Relaxed point defects in Cd4ZnS5 (R3m)

Each is one defect in a periodic cell, named by the atoms that it adds and removes. Nearby atoms may have rearranged, and its site needn't be the most stable one. Unless it was free, the lattice is the bulk crystal's, which may come from another functional.

P in place of one S atom (Cd28PS34Zn7, charge +1), relaxed in r2SCAN:
70
Lattice="-8.156 -7.0633 0 2.039 -10.595 0 0 -2.3544 16.7909" pbc="T T T"
Cd -4.077 -14.131 0.012
Cd -4.067 -7.066 0.004
Cd 0.01 -7.071 0.012
Cd -2.053 -3.536 0.031
Cd -2.032 -10.598 0.056
S -5.964 -17.726 2.264
S -6.097 -10.617 2.52
S -4.004 -7.062 2.538
S 0.056 -7.081 2.546
S -4.129 -14.169 2.553
S -1.992 -10.628 2.609
S -2.046 -3.526 2.582
Cd 0.182 -11.722 3.297
Cd -6.126 -15.477 3.421
Cd -4.073 -11.814 3.387
Cd -6.053 -8.25 3.388
Cd -1.976 -8.249 3.443
Cd -4.107 -4.71 3.417
Cd 0.022 -4.724 3.402
P -6.295 -16.302 5.806
S 0.781 -11.168 5.765
S -5.891 -8.391 5.941
S -4.179 -11.769 5.986
S -2.084 -8.131 6.01
S -4.237 -4.803 5.987
S -0.14 -4.549 5.97
Zn 0.2 -2.226 6.626
Zn -4.136 -16.755 6.673
Zn -3.953 -9.405 6.741
Zn -2.151 -5.822 6.711
Zn -6.283 -12.245 6.841
Zn -2.733 -13.35 6.863
Zn -0.117 -8.94 6.914
S -0.002 -2.319 8.939
S -4.087 -16.477 8.984
S -6.158 -12.959 8.979
S -2.074 -12.927 8.97
S -4.127 -9.415 9.03
S -2.075 -5.853 8.998
S -0.082 -9.403 9.125
Cd -6.127 -17.639 9.901
Cd -4.103 -7.046 9.935
Cd -2.034 -3.496 9.868
Cd -4.092 -14.143 9.952
Cd -6.174 -10.586 9.966
Cd -2.133 -10.588 9.98
Cd -0.065 -7.03 9.966
S -6.136 -17.664 12.422
S -0.027 -14.104 12.389
S -4.055 -7.035 12.442
S -4.103 -14.126 12.453
S -6.136 -10.592 12.463
S -2.083 -10.604 12.48
S -0.011 -7.072 12.459
Cd -0.02 -11.767 13.346
Cd -6.106 -8.209 13.31
Cd -0.047 -4.71 13.317
Cd -6.132 -15.327 13.368
Cd -2.04 -15.282 13.372
Cd -4.111 -11.784 13.405
Cd -2.048 -8.246 13.386
S -6.057 -8.213 15.825
S -0.022 -4.764 15.831
S -6.113 -15.318 15.886
S -2.039 -15.292 15.903
S -4.076 -11.785 15.925
S -0.028 -11.768 15.867
S -2.027 -8.239 15.906
Cd -8.123 -9.429 16.555
Cd -6.135 -12.961 16.775

P in place of one S atom (Cd28PS34Zn7, charge +3), loosely relaxed in r2SCAN:
70
Lattice="-8.156 -7.0633 0 2.039 -10.595 0 0 -2.3544 16.7909" pbc="T T T"
Cd -4.041 -7.051 0.002
S -6.066 -17.685 2.541
S -3.964 -14.05 2.535
S -6.065 -10.529 2.502
S -1.977 -10.533 2.524
S -3.964 -7.041 2.541
S -0.01 -6.956 2.531
S -1.989 -3.444 2.477
Cd -6.073 -15.258 2.776
Cd -4.028 -11.677 3.356
Cd 0.01 -11.725 3.444
Cd -6.007 -8.192 3.391
Cd -3.961 -4.689 3.358
Cd 0.047 -4.586 3.367
Cd -1.958 -8.234 3.501
S -3.901 -11.615 5.926
S -3.829 -4.666 5.932
S 0.06 -4.509 5.947
S 0.026 -11.76 6.006
S -5.987 -8.192 5.961
S -1.832 -8.221 6.058
Zn -5.686 -5.897 6.347
Zn -5.996 -12.231 6.494
Zn -3.911 -9.292 6.583
Zn -1.858 -5.89 6.624
Zn 0.05 -2.194 6.627
Zn -1.951 -12.947 6.657
Zn -0.008 -9.626 6.958
P -5.74 -15.759 7.212
S -6.117 -13.86 8.166
S -4.594 -16.631 8.841
S -4.174 -9.497 8.914
S -2.01 -5.862 8.936
S -0.117 -2.393 8.944
S -2.169 -13.079 8.951
S -0.323 -9.597 9.214
Cd -0.077 -7.191 9.849
Cd -4.104 -14.307 9.915
Cd -3.828 -7.237 9.907
Cd -2.139 -3.553 9.946
Cd -2.34 -10.836 10.073
Cd 1.656 -10.771 10.171
Cd -6.239 -10.05 10.152
S -4.196 -7.029 12.343
S -0.029 -7.026 12.337
S -4.209 -14.114 12.37
S -0.087 -14.079 12.429
S -6.171 -10.599 12.511
S -2.126 -10.585 12.527
S -6.168 -17.689 12.599
Cd -2.139 -15.262 13.298
Cd -2.101 -8.17 13.285
Cd -0.12 -4.707 13.326
Cd -6.218 -15.289 13.387
Cd -4.127 -11.802 13.418
Cd -0.097 -11.769 13.471
Cd -6.134 -8.246 13.483
S -2.04 -15.242 15.807
S -2.078 -8.176 15.803
S -0.011 -4.706 15.831
S -6.132 -15.285 15.897
S -4.095 -11.756 15.91
S 0.002 -11.73 15.969
S -6.104 -8.204 15.977
Cd -4.04 -16.401 16.75
Cd -0.07 -9.338 16.745
Cd -2.064 -5.839 16.737
Cd -6.141 -12.929 16.762
Cd -2.049 -12.922 16.787
Cd 0.002 -2.388 16.754

P in place of one S atom (Cd28PS34Zn7, charge +2, atomic moments summing to 0.6 μB), relaxed in r2SCAN:
70
Lattice="-8.156 -7.0633 0 2.039 -10.595 0 0 -2.3544 16.7909" pbc="T T T"
Cd -4.073 -14.125 0.001
Cd -2.039 -10.597 0.025
Cd -2.051 -3.537 0.021
S -5.972 -17.724 2.371
S -6.099 -10.623 2.496
S -4.029 -7.052 2.504
S -4.116 -14.159 2.569
S -2.026 -10.615 2.595
S 0.009 -7.055 2.563
S -2.049 -3.532 2.586
Cd 0.103 -11.731 3.243
Cd -6.156 -15.412 3.281
Cd -4.093 -11.804 3.405
Cd -6.01 -8.29 3.398
Cd -2.026 -8.243 3.42
Cd -4.099 -4.724 3.415
Cd 0.029 -4.688 3.417
P -6.298 -16.429 5.811
S 0.808 -11.204 5.802
S -5.882 -8.426 5.946
S -4.177 -11.775 5.993
S -2.127 -8.109 5.982
S -4.23 -4.795 5.978
S -0.134 -4.568 5.978
Zn -6.083 -6.201 6.649
Zn -2.158 -5.796 6.739
Zn 0.246 -2.292 6.667
Zn -3.948 -9.441 6.763
Zn -2.736 -13.351 6.882
Zn -6.275 -12.237 6.863
Zn -0.216 -8.945 6.853
S -4.115 -16.461 8.939
S -6.156 -12.959 8.988
S -2.055 -12.917 8.972
S -4.108 -9.415 9.04
S -2.084 -5.855 9.014
S 0.003 -2.327 8.958
S -0.041 -9.372 9.053
Cd -6.122 -17.646 9.913
Cd -4.129 -7.037 9.93
Cd -2.033 -3.502 9.898
Cd -4.081 -14.127 9.952
Cd -6.158 -10.587 9.986
Cd -2.092 -10.569 9.972
Cd -0.067 -7.015 9.986
S -6.139 -17.657 12.422
S -4.097 -14.13 12.447
S -0.021 -14.102 12.412
S -4.07 -7.034 12.434
S -6.134 -10.589 12.477
S -2.054 -10.594 12.469
S -0.011 -7.056 12.473
Cd -6.115 -8.207 13.318
Cd -6.131 -15.32 13.364
Cd -2.039 -15.285 13.372
Cd -4.093 -11.779 13.372
Cd -0.009 -11.768 13.369
Cd -2.054 -8.236 13.374
Cd -0.041 -4.697 13.351
S -6.069 -8.209 15.84
S -6.113 -15.322 15.888
S -2.037 -15.295 15.908
S -4.069 -11.784 15.897
S -0.01 -11.771 15.898
S -2.027 -8.233 15.901
S -0.018 -4.738 15.873
Cd -8.11 -9.416 16.619
Cd -6.12 -12.962 16.742
Cd -4.068 -9.426 16.756
Cd 0.004 -9.419 16.785

P in place of one S atom (Cd28PS34Zn7, atomic moments summing to 0.6 μB), loosely relaxed in r2SCAN:
70
Lattice="-8.156 -7.0633 0 2.039 -10.595 0 0 -2.3544 16.7909" pbc="T T T"
Cd -4.085 -14.129 0.032
Cd -6.115 -10.597 0.008
Cd -2.043 -10.594 0.009
Cd -4.082 -7.069 0.004
Cd -0.002 -7.067 0.009
Cd -2.04 -3.537 0.004
S -6.121 -17.706 2.523
S -6.118 -10.607 2.537
S -2.046 -10.601 2.538
S -4.091 -7.063 2.532
S -2.04 -3.549 2.531
S -4.093 -14.135 2.579
S -0.014 -7.063 2.555
Cd -6.143 -15.362 3.404
Cd -4.081 -11.767 3.495
Cd -0.017 -11.796 3.47
Cd -6.108 -8.262 3.484
Cd -2.062 -8.248 3.471
Cd -4.071 -4.718 3.481
Cd 0.001 -4.704 3.493
P -6.109 -15.287 6.049
S -4.062 -11.75 6.024
S -0.011 -11.78 5.999
S -6.11 -8.254 6.012
S -2.07 -8.229 6.001
S -4.047 -4.704 6.01
S -0.003 -4.686 6.022
Zn -4.088 -16.453 6.597
Zn -6.102 -12.986 6.643
Zn 0.004 -9.393 6.567
Zn -2.032 -12.948 6.653
Zn -4.081 -9.416 6.662
Zn -2.025 -5.878 6.658
Zn 0.002 -2.348 6.652
S -4.072 -16.468 8.95
S 0.019 -9.403 8.922
S -6.11 -12.927 8.986
S -2.031 -12.946 8.982
S -4.068 -9.403 8.991
S -2.027 -5.882 8.987
S 0.003 -2.341 8.983
Cd -6.11 -17.642 9.87
Cd -4.076 -14.122 9.883
Cd -6.111 -10.573 9.891
Cd -2.02 -10.587 9.863
Cd 0.015 -7.067 9.877
Cd -4.072 -7.048 9.882
Cd -2.03 -3.529 9.886
S -6.117 -17.652 12.408
S -4.076 -14.128 12.421
S -6.115 -10.586 12.427
S -2.033 -10.592 12.402
S -4.075 -7.057 12.42
S 0.002 -7.071 12.413
S -2.04 -3.534 12.425
Cd -6.114 -15.306 13.345
Cd -4.072 -11.771 13.331
Cd 0.003 -11.772 13.33
Cd -6.117 -8.23 13.34
Cd -2.037 -8.246 13.337
Cd 0.003 -4.717 13.328
Cd -2.04 -15.304 13.353
S -6.118 -15.308 15.883
S -2.048 -15.307 15.89
S -4.08 -11.773 15.867
S -0.006 -11.77 15.87
S -6.119 -8.232 15.878
S -2.041 -8.245 15.874
S 0 -4.719 15.865
Cd -0.003 -2.363 16.769

P in place of one S atom (Cd64PS79Zn16, charge -1), relaxed in r2SCAN:
160
Lattice="-8.156 -14.1267 0 8.156 -14.1267 0 0 -9.4178 16.7909" pbc="T T T"
Cd 0 -28.254 0.023
Cd -2.037 -24.717 0.018
Cd 2.039 -24.718 0.019
Cd -4.072 -21.187 0.022
Cd 4.071 -21.187 0.022
Cd -6.113 -17.66 0.019
Cd 6.112 -17.66 0.018
Cd -4.074 -14.131 0.019
Cd 0 -14.134 0.023
Cd 4.075 -14.13 0.019
Cd -2.039 -10.595 0.013
Cd 2.039 -10.595 0.013
Cd 0 -7.063 0.013
S -2.04 -24.713 2.546
S 2.041 -24.715 2.547
S -4.071 -21.186 2.548
S 0 -21.19 2.499
S 4.07 -21.188 2.549
S -6.111 -17.665 2.546
S -2.038 -17.66 2.498
S 2.037 -17.66 2.499
S 6.109 -17.665 2.546
S -4.068 -14.131 2.546
S 0.001 -14.135 2.549
S 4.071 -14.13 2.547
S -2.036 -10.595 2.545
S 2.037 -10.594 2.545
S -0.001 -7.066 2.545
S 0.001 -28.255 2.551
Cd 0 -25.892 3.467
Cd -2.014 -22.345 3.487
Cd 2.013 -22.347 3.488
Cd -4.048 -18.823 3.487
Cd -0.001 -18.835 3.535
Cd 4.046 -18.825 3.487
Cd -6.11 -15.307 3.467
Cd -2.032 -15.336 3.487
Cd 2.035 -15.335 3.487
Cd 6.112 -15.308 3.467
Cd -4.08 -11.774 3.469
Cd 0.001 -11.782 3.471
Cd 4.081 -11.772 3.468
Cd -2.049 -8.235 3.471
Cd 2.047 -8.234 3.471
Cd -0.001 -4.705 3.469
S 0.002 -25.908 6.007
S -2.047 -22.392 6.019
S 2.047 -22.39 6.02
S -4.098 -18.83 6.019
P 0.001 -18.834 6.002
S 4.102 -18.834 6.019
S -6.121 -15.302 6.007
S -2.05 -15.285 6.019
S 2.058 -15.283 6.019
S 6.124 -15.302 6.007
S -4.079 -11.775 6.008
S 0.002 -11.773 6.012
S 4.083 -11.776 6.008
S -2.038 -8.243 6.011
S 2.04 -8.242 6.011
S 0.002 -4.707 6.009
Zn 0 -23.542 6.647
Zn -6.108 -20.002 6.65
Zn -1.946 -19.96 6.637
Zn 1.949 -19.961 6.639
Zn 6.113 -20.003 6.649
Zn 0.008 -16.583 6.635
Zn -4.068 -16.482 6.649
Zn 4.076 -16.486 6.648
Zn 0.003 -30.607 6.654
Zn -2.035 -27.078 6.654
Zn 2.041 -27.079 6.654
Zn -4.064 -23.547 6.651
Zn 4.066 -23.547 6.651
Zn -2.043 -12.96 6.652
Zn 2.049 -12.958 6.654
Zn 0.002 -9.419 6.652
S 0.003 -30.612 8.981
S -2.04 -27.077 8.981
S 2.043 -27.075 8.981
S -4.083 -23.548 8.981
S -0.001 -23.54 8.979
S 4.084 -23.549 8.981
S -6.121 -20.017 8.98
S -2.066 -20.03 8.996
S 2.069 -20.032 8.998
S 6.124 -20.018 8.98
S -4.069 -16.485 8.98
S 0.003 -16.451 8.995
S 4.075 -16.487 8.98
S -2.036 -12.944 8.982
S 2.041 -12.945 8.983
S 0.001 -9.419 8.979
Cd 0.001 -28.253 9.878
Cd -2.037 -24.715 9.879
Cd 2.036 -24.713 9.879
Cd -4.087 -21.196 9.902
Cd 0 -21.167 9.871
Cd 4.09 -21.197 9.903
Cd -6.105 -17.66 9.879
Cd -2.015 -17.671 9.87
Cd 2.02 -17.673 9.87
Cd 6.112 -17.662 9.878
Cd -4.07 -14.132 9.879
Cd 0.002 -14.117 9.902
Cd 4.074 -14.135 9.879
Cd -2.037 -10.594 9.89
Cd 2.038 -10.595 9.89
Cd 0.002 -7.064 9.89
S 0.001 -28.254 12.412
S -2.041 -24.72 12.415
S 2.042 -24.719 12.415
S -4.084 -21.195 12.441
S 0.001 -21.193 12.422
S 4.086 -21.195 12.441
S -6.114 -17.662 12.415
S -2.039 -17.659 12.421
S 2.042 -17.659 12.421
S 6.117 -17.663 12.415
S -4.073 -14.127 12.415
S 0.001 -14.121 12.44
S 4.075 -14.128 12.415
S -2.033 -10.593 12.425
S 2.033 -10.593 12.425
S 0.001 -7.071 12.425
Cd 0.002 -32.964 13.333
Cd -2.041 -29.432 13.329
Cd 2.042 -29.431 13.33
Cd -4.08 -25.898 13.333
Cd 0 -25.896 13.33
Cd 4.08 -25.897 13.334
Cd -2.035 -22.366 13.346
Cd 2.036 -22.365 13.346
Cd -4.074 -18.833 13.345
Cd 0.001 -18.836 13.339
Cd 4.076 -18.833 13.346
Cd -2.039 -15.308 13.345
Cd 2.04 -15.308 13.346
Cd -6.119 -22.369 13.36
Cd 6.121 -22.369 13.359
Cd 0 -11.77 13.359
S 0.001 -32.975 15.862
S -2.043 -29.434 15.857
S 2.043 -29.434 15.857
S -4.088 -25.895 15.862
S 0 -25.896 15.857
S 4.087 -25.894 15.862
S -6.116 -22.369 15.891
S -2.036 -22.37 15.882
S 2.037 -22.37 15.881
S 6.118 -22.369 15.891
S -4.077 -18.835 15.88
S 0 -18.837 15.877
S 4.078 -18.835 15.881
S -2.041 -15.307 15.881
S 2.042 -15.307 15.881
S 0 -11.774 15.891
Cd 0 -30.613 16.78
Cd -2.043 -27.074 16.78
Cd 2.043 -27.074 16.781

Li in place of one Cd atom (Cd27LiS35Zn7, charge +1), relaxed in r2SCAN:
70
Lattice="-8.156 -7.0633 0 2.039 -10.595 0 0 -2.3544 16.7909" pbc="T T T"
Cd -2.029 -10.605 0.01
Cd -4.054 -7.069 0.019
Cd -2.093 -3.507 0.007
Cd -4.095 -14.041 0.054
Cd -0.005 -6.962 0.054
S -4.103 -14.062 2.546
S -6.143 -10.455 2.52
S -2.017 -10.521 2.535
S -4.1 -6.989 2.544
S 0.034 -7.014 2.546
S -2.016 -3.407 2.531
Li -6.108 -14.922 3.33
Cd -4.096 -11.709 3.371
Cd -2.011 -8.147 3.419
Cd 0.004 -4.673 3.379
Cd -4.092 -4.604 3.413
Cd -0.087 -11.735 3.591
Cd -6.035 -8.192 3.598
S -6.127 -17.266 3.658
S -6.124 -16.205 5.485
S -4.017 -11.773 5.957
S -1.987 -8.296 5.974
S -4.098 -4.843 5.966
S -0.039 -4.672 5.954
S -0.13 -11.998 6.1
S -6.033 -8.475 6.106
Zn -0.107 -9.69 6.606
Zn -6.013 -6.179 6.605
Zn -2.116 -13.155 6.728
Zn -3.939 -9.474 6.695
Zn -2.044 -5.956 6.661
Zn -0.052 -2.396 6.713
Zn -6.109 -12.257 6.779
S -4.128 -16.479 8.894
S -6.13 -12.942 8.937
S 0.05 -9.423 8.894
S -2.064 -12.977 9.025
S -4.043 -9.441 9.011
S -2.062 -5.881 8.962
S 0.013 -2.389 9.024
Cd -4.121 -7.056 9.835
Cd -0.035 -7.077 9.823
Cd -6.114 -17.682 9.888
Cd -4.101 -14.151 9.874
Cd -1.978 -10.593 9.87
Cd -2.045 -3.541 9.913
Cd -6.084 -10.595 9.959
S -6.112 -17.659 12.418
S -4.102 -14.126 12.397
S -2.058 -10.57 12.395
S 0.002 -7.102 12.354
S -4.051 -7.026 12.363
S -2.03 -3.514 12.441
S -6.122 -10.583 12.474
Cd -6.123 -15.307 13.337
Cd -2.052 -15.283 13.31
Cd -4.065 -11.784 13.329
Cd -0.034 -11.734 13.301
Cd -6.063 -8.19 13.296
Cd -2.045 -8.224 13.331
Cd -0.01 -4.776 13.283
S -2.056 -15.276 15.839
S -0.007 -4.744 15.849
S -6.125 -15.261 15.86
S -4.047 -11.749 15.863
S -0.051 -11.676 15.86
S -6.045 -8.154 15.856
S -2.053 -8.202 15.861
Cd -8.146 -9.374 16.136
Cd -6.072 -12.917 16.783

Li in place of one Cd atom (Cd63LiS80Zn16, charge -1), relaxed in r2SCAN:
160
Lattice="-8.156 -14.1267 0 8.156 -14.1267 0 0 -9.4178 16.7909" pbc="T T T"
Cd 0.001 -28.255 0.01
Cd -2.036 -24.72 0.004
Cd 2.038 -24.72 0.004
Cd -6.113 -17.66 0.003
Cd 6.113 -17.66 0.003
Cd -4.075 -14.132 0.003
Cd 4.076 -14.131 0.003
Cd -2.04 -10.599 0.003
Cd 2.042 -10.598 0.003
Cd 0.001 -7.063 0.003
S 0.001 -28.255 2.54
S -2.037 -24.725 2.536
S 2.04 -24.725 2.537
S -4.076 -21.192 2.532
S 0.001 -21.192 2.531
S 4.079 -21.192 2.533
S -6.117 -17.66 2.537
S -2.038 -17.66 2.53
S 2.04 -17.66 2.53
S 6.119 -17.659 2.536
S -4.078 -14.128 2.536
S 0.002 -14.128 2.532
S 4.081 -14.128 2.536
S -2.04 -10.599 2.539
S 2.044 -10.598 2.539
S 0.001 -7.062 2.539
Cd 0.001 -25.901 3.484
Cd -2.037 -22.369 3.464
Cd 2.039 -22.369 3.464
Cd -4.077 -18.836 3.463
Cd 0.001 -18.836 3.458
Cd 4.079 -18.835 3.463
Cd -6.116 -15.305 3.483
Cd -2.038 -15.304 3.463
Cd 2.041 -15.304 3.464
Cd 6.119 -15.305 3.484
Cd -4.08 -11.775 3.479
Cd 0.002 -11.773 3.465
Cd 4.083 -11.775 3.48
Cd -2.039 -8.242 3.465
Cd 2.041 -8.241 3.465
Cd 0.001 -4.706 3.479
S 0.001 -25.894 6.011
S -2.04 -22.366 6.005
S 2.039 -22.367 6.006
S -4.077 -18.839 6.004
S 0 -18.836 6.002
S 4.077 -18.839 6.005
S -6.109 -15.308 6.011
S -2.036 -15.305 6.004
S 2.038 -15.305 6.005
S 6.113 -15.309 6.012
S -4.074 -11.771 6.016
S 0.001 -11.772 6.008
S 4.076 -11.772 6.017
S -2.039 -8.243 6.008
S 2.039 -8.243 6.007
S 0.001 -4.715 6.016
Zn 0.004 -30.604 6.724
Zn -2.031 -27.08 6.726
Zn 2.037 -27.08 6.725
Zn 0 -23.553 6.669
Zn -4.076 -23.549 6.67
Zn 4.078 -23.549 6.67
Zn -6.118 -20.013 6.667
Zn -2.04 -20.014 6.66
Zn 2.041 -20.015 6.66
Zn 6.12 -20.013 6.667
Zn -4.082 -16.48 6.668
Zn 0.001 -16.479 6.659
Zn 4.085 -16.48 6.668
Zn -2.04 -12.949 6.668
Zn 2.043 -12.949 6.668
Zn 0.001 -9.418 6.662
S 0.003 -30.493 9.008
S -1.932 -27.141 9.009
S 1.934 -27.137 9.009
S -4.063 -23.554 8.989
S -0.002 -23.55 8.984
S 4.063 -23.554 8.989
S -6.114 -19.999 8.987
S -2.037 -20.014 8.981
S 2.038 -20.015 8.981
S 6.116 -20 8.987
S -4.079 -16.48 8.984
S 0.002 -16.484 8.98
S 4.082 -16.483 8.984
S -2.05 -12.96 8.987
S 2.054 -12.962 8.988
S 0.001 -9.42 8.984
Li 0.004 -28.26 9.891
Cd -2.027 -24.806 9.862
Cd 2.025 -24.802 9.862
Cd -4.081 -21.194 9.884
Cd 0 -21.205 9.885
Cd 4.083 -21.194 9.884
Cd -2.049 -17.653 9.885
Cd 2.051 -17.654 9.885
Cd -6.176 -17.61 9.863
Cd 6.181 -17.61 9.861
Cd -4.152 -14.097 9.862
Cd 0.001 -14.123 9.885
Cd 4.154 -14.101 9.862
Cd -2.047 -10.601 9.882
Cd 2.047 -10.602 9.882
Cd 0.001 -7.054 9.882
S 0.002 -28.257 12.32
S -2.033 -24.728 12.413
S 2.032 -24.727 12.413
S -4.075 -21.192 12.422
S 0 -21.191 12.423
S 4.076 -21.192 12.422
S -6.114 -17.654 12.414
S -2.036 -17.661 12.423
S 2.038 -17.662 12.423
S 6.117 -17.655 12.412
S -4.082 -14.133 12.413
S 0.001 -14.131 12.422
S 4.084 -14.135 12.413
S -2.042 -10.598 12.42
S 2.042 -10.599 12.42
S 0.001 -7.063 12.42
Cd 0.001 -32.947 13.327
Cd -1.981 -29.4 13.302
Cd 1.984 -29.399 13.304
Cd -0.001 -25.968 13.302
Cd -4.064 -25.911 13.326
Cd 4.063 -25.908 13.326
Cd -6.116 -22.368 13.337
Cd -2.037 -22.385 13.33
Cd 2.037 -22.384 13.33
Cd 6.117 -22.368 13.337
Cd -4.088 -18.829 13.331
Cd 0 -18.838 13.339
Cd 4.091 -18.829 13.33
Cd -2.051 -15.299 13.331
Cd 2.052 -15.3 13.331
Cd -0.001 -11.774 13.337
S 0.001 -32.962 15.869
S -2.038 -29.434 15.857
S 2.04 -29.433 15.858
S -4.075 -25.903 15.869
S 0.001 -25.902 15.857
S 4.076 -25.902 15.868
S -6.116 -22.37 15.874
S -2.038 -22.37 15.871
S 2.04 -22.369 15.871
S 6.118 -22.369 15.874
S -4.076 -18.839 15.872
S 0.001 -18.838 15.877
S 4.079 -18.838 15.871
S -2.038 -15.307 15.871
S 2.039 -15.307 15.871
S 0.001 -11.775 15.874
Cd -4.07 -30.605 16.785
Cd 0.001 -30.6 16.782
Cd 4.072 -30.606 16.786
Cd -2.03 -27.083 16.781
Cd 2.031 -27.082 16.782
Cd 0.001 -23.555 16.784

Na in place of one Cd atom (Cd27NaS35Zn7, charge +1), loosely relaxed in r2SCAN:
70
Lattice="-8.156 -7.0633 0 2.039 -10.595 0 0 -2.3544 16.7909" pbc="T T T"
Cd -2.022 -10.586 0.005
Cd -4.06 -7.052 0.019
S -3.892 -13.954 2.445
S -6.113 -10.475 2.524
S -1.969 -10.457 2.524
S -4.179 -6.99 2.54
S -0.17 -6.899 2.456
S -2.001 -3.354 2.509
Cd -4.023 -11.653 3.368
Cd -2.092 -8.116 3.444
Cd -4.022 -4.625 3.416
Cd -0.007 -4.607 3.378
Na -6.104 -14.679 3.457
Cd -0.108 -11.721 3.618
Cd -6.07 -8.224 3.626
S -6.135 -17.302 3.717
S -6.125 -16.321 5.589
S -4.011 -11.811 5.954
S -1.981 -8.333 5.988
S -4.101 -4.894 5.968
S -0.034 -4.7 5.951
S -0.151 -12.047 6.123
S -6.015 -8.528 6.13
Zn -6 -6.241 6.647
Zn -2.128 -13.211 6.732
Zn -0.116 -9.748 6.653
Zn -3.925 -9.516 6.711
Zn -2.045 -5.991 6.662
Zn -0.056 -2.427 6.721
Zn -6.104 -12.27 6.784
S -4.12 -16.498 8.92
S -6.131 -12.956 8.938
S 0.034 -9.45 8.93
S -2.076 -13.006 9.026
S -4.037 -9.467 9.023
S -2.057 -5.896 8.957
S 0.017 -2.404 9.027
Cd -4.109 -7.077 9.831
Cd -0.034 -7.093 9.82
Cd -6.113 -17.699 9.895
Cd -4.111 -14.167 9.883
Cd -1.988 -10.632 9.892
Cd -2.046 -3.555 9.899
Cd -6.084 -10.61 9.964
S 0.003 -7.103 12.346
S -4.059 -7.016 12.349
S -6.111 -17.656 12.419
S -4.111 -14.12 12.398
S -2.063 -10.577 12.407
S -2.012 -3.508 12.422
S -6.121 -10.584 12.475
Cd -6.126 -15.305 13.336
Cd -2.04 -15.266 13.269
Cd -4.072 -11.784 13.342
Cd -0.031 -11.735 13.294
Cd -6.061 -8.189 13.285
Cd -2.055 -8.218 13.3
Cd -0.006 -4.779 13.278
S -2.025 -15.232 15.786
S -0.045 -11.661 15.848
S -2.095 -8.17 15.82
S -6.048 -8.144 15.84
S -0.001 -4.734 15.843
S -6.128 -15.247 15.856
S -4.048 -11.737 15.87
Cd -8.145 -9.366 16.123
Cd -4.062 -16.367 16.765
Cd -6.071 -12.905 16.784
Cd -0.042 -9.287 16.772
Cd -2.099 -5.841 16.782
